Relaxed structures: F-43m SiC(110) on F-43m GaN(110)

1 cell of SiC(110) on 1 of GaN(110), with [1-10] along [1-10]; the film is strained by +3.4% and +3.4% in the plane and −0.8% along its normal. The learned potential PET-MAD placed the film on the substrate, for up to three pairs of terminations. DFT then relaxed up to 6 Å on each side of the interface, with the rest of the substrate held and the rest of the film rigid, and the same atoms of each slab alone.

The strained slab of F-43m SiC(110) alone (12 C and 12 Si atoms), relaxed in r2SCAN+rVV10:
24
Lattice="3.1795 0 0 0 4.4965 0 0 0 30.24" pbc="T T F"
C 3.174 3.091 6.795
Si 1.584 2.269 6.983
C 1.584 0.885 8.222
Si 3.174 4.306 8.195
Si 1.584 2.072 9.787
C 3.174 3.186 9.779
C 1.585 0.923 11.302
Si 3.175 4.308 11.3
Si 1.586 2.064 12.831
C 3.176 3.175 12.832
C 1.586 0.927 14.357
Si 3.175 4.312 14.357
Si 1.586 2.064 15.882
C 3.176 3.175 15.882
C 1.586 0.927 17.408
Si 3.175 4.312 17.407
Si 1.586 2.062 18.931
C 3.175 3.171 18.933
Si 3.176 4.316 20.436
C 1.586 0.933 20.458
Si 1.584 2.064 22.032
C 3.174 3.136 22.013
Si 3.17 0.04 23.229
C 1.583 0.839 23.427
